Relaxed structures from a DFT study of Mg on Ta's site in Ta2O5 (C2/c)

They can include metastable forms and reference structures, such as a clean host or a free molecule. Learned potentials proposed many of the starting structures, and made any amorphous part.

A periodic cell (MgO50Ta19, charge -2, net moment 1 μB), relaxed in HSE06:
70
Lattice="6.4114 -7.3006 0.0282 -7.7548 -2.4335 5.341 -5.068 -7.3006 -5.3974" pbc="T T T"
Ta -0.671 -13.463 -4.125
Ta -3.621 -10.962 -3.982
O -5.459 -6.851 -4.041
Mg -3.597 -6.159 -3.84
O -1.791 -14.953 -3.358
O -1.793 -10.073 -3.392
O 2.101 -11.857 -2.81
O -4.285 -9.465 -2.824
O -0.789 -12.425 -2.563
O -7.187 -10.003 -2.583
O -0.779 -7.571 -2.567
O -3.291 -11.797 -2.04
O 3.142 -9.375 -1.997
O -3.263 -6.978 -1.927
Ta -1.405 -10.959 -1.46
Ta -7.834 -8.517 -1.482
Ta -1.485 -6.078 -1.468
O -6.08 -7.812 -1.354
Ta -4.264 -13.338 -1.315
O -6.063 -12.751 -1.329
Ta 2.124 -10.962 -1.307
O 0.336 -10.232 -1.332
Ta -4.273 -8.483 -1.283
O 0.326 -5.403 -1.333
Ta 2.092 -6.058 -1.22
O -2.533 -14.299 -0.679
O -8.838 -11.853 -0.748
O -2.457 -9.395 -0.689
O 3.956 -6.953 -0.653
O -2.455 -4.515 -0.679
O -4.898 -14.923 -0.243
O -4.95 -9.983 -0.133
O 1.471 -7.581 -0.129
O -4.953 -5.117 -0.134
O 1.432 -2.698 -0.139
O -7.861 -14.349 0.093
O -1.468 -11.921 0.089
O -7.837 -9.459 0.08
O -1.449 -7.024 0.125
O -1.464 -2.169 0.105
O -10.287 -10.154 0.56
O -3.958 -12.497 0.663
O -3.963 -7.631 0.691
O 2.398 -5.183 0.661
O -3.942 -2.756 0.712
Ta -8.584 -10.94 1.197
Ta -2.124 -8.521 1.225
Ta -8.576 -6.112 1.246
Ta -2.137 -3.667 1.238
O -6.755 -11.624 1.282
O -0.336 -9.199 1.346
O -6.761 -6.752 1.305
Ta -4.998 -10.957 1.411
Ta 1.451 -8.533 1.442
Ta -4.993 -6.067 1.423
O -0.348 -4.322 1.352
O -3.125 -10.058 1.998
O -9.464 -7.607 2.025
O -3.105 -5.208 1.989
O 0.799 -6.988 2.517
O -5.626 -9.47 2.557
O -5.592 -4.61 2.574
O -2.123 -7.568 2.794
O -8.524 -5.097 2.771
O -4.633 -2.079 3.339
O -4.621 -6.968 3.354
Ta -2.801 -10.923 3.925
Ta -2.806 -6.098 3.939
O -1.015 -10.242 4.008
Ta -5.654 -3.584 4.149

A periodic cell (MgO50Ta19, charge +1), relaxed in DD-RSH-CAM:
70
Lattice="6.4114 -7.3006 0.0282 -7.7548 -2.4335 5.341 -5.068 -7.3006 -5.3974" pbc="T T T"
O 1.068 -14.103 -4.426
Ta -0.895 -13.308 -4.158
Ta -3.655 -10.832 -3.987
Mg -3.456 -6.223 -3.711
O -1.762 -14.882 -3.351
O -1.757 -10.04 -3.373
O 2.12 -11.929 -2.804
O -4.237 -9.398 -2.844
O -0.756 -12.407 -2.595
O -7.186 -9.958 -2.578
O -0.756 -7.527 -2.537
O -3.263 -11.756 -2.115
O 3.144 -9.405 -2.005
O -3.227 -6.979 -1.889
Ta -1.359 -10.87 -1.451
Ta -7.815 -8.495 -1.469
O -6.047 -7.786 -1.408
Ta -1.435 -6.059 -1.4
Ta -4.098 -13.194 -1.336
O -5.971 -12.855 -1.264
Ta 2.143 -11.061 -1.289
O 0.381 -10.253 -1.31
Ta 2.109 -6.066 -1.272
O 0.354 -5.386 -1.3
Ta -4.269 -8.448 -1.249
O -8.812 -11.824 -0.762
O -2.419 -9.382 -0.678
O 3.936 -6.949 -0.681
O -2.446 -4.506 -0.652
O -2.595 -14.314 -0.617
O -6.15 -16.23 -0.332
O -4.917 -10.004 -0.178
O 1.437 -2.665 -0.179
O 1.488 -7.515 -0.068
O -4.926 -5.14 -0.114
O -1.527 -11.94 0.012
O -7.887 -14.307 0.082
O -7.803 -9.431 0.078
O -1.489 -2.155 0.101
O -1.444 -7.016 0.164
O -10.233 -10.123 0.581
O -3.997 -12.565 0.659
O -3.962 -7.638 0.683
O 2.472 -5.163 0.695
O -3.937 -2.734 0.727
Ta -8.546 -10.887 1.248
Ta -2.111 -8.535 1.223
O -6.739 -11.601 1.267
O -6.743 -6.712 1.32
Ta -8.537 -6.081 1.278
Ta -2.149 -3.63 1.262
Ta -4.996 -10.945 1.368
O -0.329 -9.185 1.368
O -0.334 -4.247 1.364
Ta 1.452 -8.522 1.451
Ta -4.967 -6.08 1.455
O -3.14 -10.048 1.988
O -3.088 -5.189 2.029
O -9.441 -7.553 2.069
O -5.636 -9.494 2.542
O -5.587 -4.572 2.565
O 0.823 -7.062 2.673
O -2.121 -7.575 2.799
O -8.44 -4.977 2.757
O -4.615 -6.966 3.343
O -4.592 -2.068 3.353
Ta -2.961 -10.985 3.908
Ta -2.699 -6.117 3.898
Ta -5.422 -3.655 4.151
O -1.01 -10.086 4.273

A periodic cell (MgO50Ta19, net moment 1 μB), relaxed in DD-RSH-CAM:
70
Lattice="6.4114 -7.3006 0.0282 -7.7548 -2.4335 5.341 -5.068 -7.3006 -5.3974" pbc="T T T"
O 1.055 -13.863 -4.273
Ta -0.977 -13.284 -4.147
Ta -3.662 -10.825 -3.976
Mg -3.357 -6.206 -3.685
O -1.767 -14.892 -3.356
O -1.771 -10.064 -3.366
O 2.177 -11.906 -2.797
O -4.254 -9.396 -2.839
O -0.801 -12.413 -2.571
O -7.188 -9.97 -2.59
O -0.779 -7.564 -2.574
O -3.293 -11.764 -2.097
O 3.16 -9.392 -2.027
O -3.224 -6.997 -1.87
Ta -7.83 -8.522 -1.48
Ta -1.358 -10.864 -1.432
O -6.059 -7.814 -1.395
Ta -1.414 -6.093 -1.412
Ta -4.14 -13.212 -1.338
O -5.999 -12.872 -1.265
Ta 2.189 -11.002 -1.31
O 0.384 -10.268 -1.313
Ta 2.129 -6.087 -1.296
O 0.368 -5.417 -1.317
Ta -4.274 -8.463 -1.225
O -8.811 -11.825 -0.763
O -2.609 -14.329 -0.651
O -2.421 -9.39 -0.682
O 3.954 -6.943 -0.673
O -2.419 -4.515 -0.663
O 1.469 -2.699 -0.176
O -4.893 -10.021 -0.146
O 1.5 -7.532 -0.086
O -4.899 -5.125 -0.128
O -1.531 -11.945 0.023
O -5.989 -15.68 0.148
O -8 -14.267 0.104
O -7.817 -9.439 0.078
O -1.461 -2.146 0.095
O -1.427 -7.029 0.162
O -10.256 -10.153 0.548
O -4.011 -12.607 0.635
O -3.945 -7.648 0.685
O 2.408 -5.182 0.709
O -3.926 -2.735 0.717
Ta -8.56 -10.93 1.191
Ta -8.536 -6.129 1.243
Ta -2.139 -3.631 1.234
O -6.738 -11.61 1.266
O -0.326 -9.188 1.335
Ta -2.119 -8.516 1.257
O -6.731 -6.728 1.288
Ta -4.981 -10.992 1.403
Ta 1.439 -8.535 1.437
Ta -4.963 -6.054 1.432
O -0.336 -4.263 1.37
O -3.128 -10.062 1.988
O -9.408 -7.616 2.05
O -3.071 -5.195 2.009
O -5.634 -9.499 2.522
O 0.816 -7.065 2.648
O -5.554 -4.601 2.551
O -8.538 -5.09 2.732
O -2.132 -7.577 2.816
O -4.611 -6.978 3.339
O -4.603 -2.075 3.333
Ta -2.791 -10.928 3.903
Ta -2.763 -6.071 3.926
O -0.988 -10.31 3.979
Ta -5.602 -3.593 4.115

A periodic cell (MgO50Ta19, charge -1), relaxed in DD-RSH-CAM:
70
Lattice="6.4114 -7.3006 0.0282 -7.7548 -2.4335 5.341 -5.068 -7.3006 -5.3974" pbc="T T T"
Ta -0.704 -13.454 -4.162
O -5.506 -6.847 -4.039
Mg -3.653 -6.311 -3.992
Ta -3.613 -10.981 -3.936
O -1.811 -14.951 -3.353
O -1.755 -10.041 -3.374
O -3.563 -4.55 -2.874
O -4.274 -9.478 -2.815
O -0.847 -7.424 -2.696
O -0.763 -12.452 -2.58
O -7.206 -9.973 -2.607
O -3.194 -11.788 -2.062
O 3.135 -9.362 -1.978
O -3.276 -7.013 -1.917
Ta -1.468 -10.976 -1.572
O 0.449 -10.414 -1.492
Ta -7.845 -8.473 -1.495
O -6.127 -12.688 -1.383
O -6.077 -7.843 -1.359
Ta -1.541 -6.139 -1.387
O 0.274 -5.442 -1.374
Ta -4.285 -8.512 -1.272
Ta 2.044 -6.047 -1.212
Ta -4.418 -13.519 -1.126
Ta 2.203 -10.902 -1.125
O -8.846 -11.86 -0.749
O -2.426 -9.404 -0.69
O 3.936 -6.973 -0.658
O -2.443 -14.264 -0.614
O -2.421 -4.553 -0.582
O -4.994 -14.899 -0.228
O -4.912 -5.165 -0.173
O -4.932 -9.975 -0.1
O 1.458 -7.569 -0.11
O 1.467 -2.712 -0.104
O -7.834 -9.468 0.035
O -7.902 -14.349 0.076
O -1.418 -11.806 0.132
O -1.477 -2.199 0.112
O -1.44 -7.062 0.15
O -10.284 -10.174 0.513
O -3.956 -12.459 0.622
O 2.387 -5.188 0.638
O -3.957 -2.783 0.594
O -3.954 -7.647 0.689
Ta -8.57 -10.908 1.133
Ta -8.507 -5.9 1.128
Ta -2.144 -8.578 1.246
O -6.756 -11.608 1.294
O -0.344 -9.196 1.348
O -6.791 -6.724 1.3
Ta -2.083 -3.688 1.28
Ta -5.021 -10.924 1.446
Ta -4.988 -6.098 1.419
O -0.326 -4.336 1.376
Ta 1.4 -8.443 1.508
O -3.129 -10.074 2.023
O -3.131 -5.204 1.993
O -9.946 -7.367 2.197
O -5.591 -4.633 2.541
O -5.636 -9.468 2.566
O 0.785 -7.006 2.552
O -2.152 -7.577 2.778
O -8.554 -5.083 2.755
O -4.659 -6.985 3.321
O -4.629 -2.107 3.31
Ta -2.802 -6.1 3.918
Ta -2.8 -10.929 3.96
O -1.01 -10.295 4.02
Ta -5.647 -3.641 4.125

A periodic cell (MgO50Ta19, charge -3), relaxed in DD-RSH-CAM:
70
Lattice="6.4114 -7.3006 0.0282 -7.7548 -2.4335 5.341 -5.068 -7.3006 -5.3974" pbc="T T T"
Ta -0.67 -13.455 -4.143
O -5.47 -6.837 -4.043
Ta -3.634 -11.005 -3.92
Mg -3.606 -6.121 -3.901
O -1.782 -14.95 -3.359
O -1.784 -10.06 -3.393
O 2.121 -11.873 -2.77
O -4.279 -9.468 -2.81
O -0.779 -12.429 -2.587
O -7.188 -9.983 -2.616
O -0.791 -7.557 -2.592
O -3.261 -11.798 -2.072
O 3.138 -9.38 -2.009
O -3.26 -6.983 -1.949
Ta -1.47 -11.004 -1.481
Ta -7.847 -8.503 -1.476
Ta -1.506 -6.071 -1.487
O -6.102 -12.69 -1.383
O 0.307 -10.28 -1.356
O -6.071 -7.848 -1.355
Ta 2.092 -10.95 -1.294
Ta -4.269 -8.481 -1.287
O 0.321 -5.444 -1.341
Ta -4.375 -13.522 -1.166
Ta 2.091 -6.06 -1.217
O -2.415 -14.265 -0.674
O -8.836 -11.863 -0.74
O -2.46 -9.394 -0.683
O 3.956 -6.965 -0.66
O -2.46 -4.525 -0.678
O -4.954 -14.892 -0.233
O -4.928 -9.966 -0.111
O 1.486 -7.577 -0.11
O -4.944 -5.103 -0.108
O 1.463 -2.693 -0.083
O -7.885 -14.355 0.063
O -1.471 -11.902 0.099
O -7.839 -9.477 0.058
O -1.462 -7.031 0.096
O -1.477 -2.177 0.077
O -10.269 -10.155 0.558
O 2.39 -5.186 0.641
O -3.958 -12.498 0.658
O -3.958 -7.615 0.677
O -3.941 -2.747 0.705
Ta -8.584 -10.945 1.196
Ta -2.117 -8.514 1.204
Ta -8.55 -6.11 1.222
Ta -2.153 -3.644 1.231
O -6.743 -11.598 1.281
O -0.337 -9.169 1.345
O -6.747 -6.728 1.322
O -0.36 -4.295 1.327
Ta -4.99 -10.948 1.414
Ta -4.978 -6.062 1.439
Ta 1.449 -8.5 1.473
O -3.12 -10.046 2
O -9.445 -7.586 2.022
O -3.117 -5.195 1.993
O -5.612 -9.483 2.57
O 0.817 -7.025 2.55
O -5.581 -4.624 2.6
O -8.539 -5.084 2.744
O -2.14 -7.549 2.761
O -4.632 -6.984 3.338
O -4.615 -2.101 3.345
Ta -2.799 -10.931 3.906
Ta -2.781 -6.08 3.924
O -1.012 -10.283 4.013
Ta -5.652 -3.621 4.182

A periodic cell (MgO50Ta19, charge -2, net moment 1 μB), relaxed in DD-RSH-CAM:
70
Lattice="6.4114 -7.3006 0.0282 -7.7548 -2.4335 5.341 -5.068 -7.3006 -5.3974" pbc="T T T"
Ta -0.678 -13.457 -4.132
Ta -3.62 -10.953 -3.978
O -5.468 -6.821 -4.038
Mg -3.599 -6.162 -3.829
O -1.791 -14.946 -3.35
O -1.795 -10.064 -3.387
O 2.117 -11.871 -2.784
O -4.272 -9.473 -2.806
O -0.807 -12.413 -2.583
O -7.202 -9.992 -2.6
O -0.795 -7.563 -2.588
O -3.293 -11.804 -2.049
O 3.143 -9.382 -2.004
O -3.261 -6.99 -1.929
Ta -1.408 -10.961 -1.467
Ta -7.839 -8.519 -1.487
Ta -1.49 -6.084 -1.477
O -6.079 -7.844 -1.354
Ta -4.255 -13.338 -1.309
O -6.058 -12.79 -1.326
Ta 2.128 -10.967 -1.299
O 0.335 -10.263 -1.331
Ta -4.271 -8.487 -1.276
O 0.326 -5.438 -1.335
Ta 2.094 -6.063 -1.213
O -2.532 -14.302 -0.675
O -8.836 -11.864 -0.742
O -2.457 -9.401 -0.682
O -2.455 -4.523 -0.671
O 3.955 -6.962 -0.647
O -4.89 -14.923 -0.221
O -4.934 -9.974 -0.114
O 1.486 -7.572 -0.109
O -4.939 -5.108 -0.115
O 1.444 -2.689 -0.125
O -7.88 -14.358 0.074
O -1.484 -11.928 0.068
O -7.848 -9.469 0.061
O -1.462 -7.031 0.107
O -1.478 -2.176 0.086
O -10.28 -10.155 0.549
O -3.96 -12.491 0.656
O -3.962 -7.622 0.685
O 2.39 -5.171 0.653
O -3.941 -2.747 0.709
Ta -8.584 -10.938 1.189
Ta -2.125 -8.514 1.218
Ta -8.578 -6.108 1.238
Ta -2.14 -3.659 1.232
O -6.751 -11.594 1.283
O -0.334 -9.166 1.347
O -6.761 -6.719 1.305
Ta -4.994 -10.951 1.419
Ta -4.989 -6.063 1.43
O -0.348 -4.288 1.352
Ta 1.455 -8.529 1.45
O -3.123 -10.048 2.004
O -9.459 -7.595 2.032
O -3.103 -5.198 1.996
O 0.814 -6.997 2.539
O -5.611 -9.479 2.575
O -5.576 -4.619 2.589
O -8.539 -5.087 2.75
O -2.137 -7.558 2.776
O -4.62 -6.975 3.348
O -4.634 -2.086 3.333
Ta -2.803 -10.927 3.916
Ta -2.807 -6.102 3.932
O -1.014 -10.275 4.008
Ta -5.651 -3.59 4.152
